Relaxed surfaces of Hf2TaN2 (P4/nmm)

Miller indices refer to the conventional cell with roughly a = 3.2 Å, c = 12.8 Å. A slab's termination, or an adsorbate's site, needn't be the most stable one. Unless it was free, the lattice is the bulk crystal's, which may come from another functional.

A (001) slab (4 Hf, 4 N and 2 Ta atoms), relaxed in r2SCAN:
10
Lattice="3.2395 0 0 0 3.2395 0 0 0 25.213" pbc="T T F"
N 2.43 2.43 7.483
Hf 0.81 0.81 7.616
N 0.81 0.81 9.641
Hf 2.43 2.43 9.887
Ta 0.81 0.81 11.859
Ta 2.43 2.43 13.354
Hf 0.81 0.81 15.326
N 2.43 2.43 15.572
Hf 2.43 2.43 17.597
N 0.81 0.81 17.73
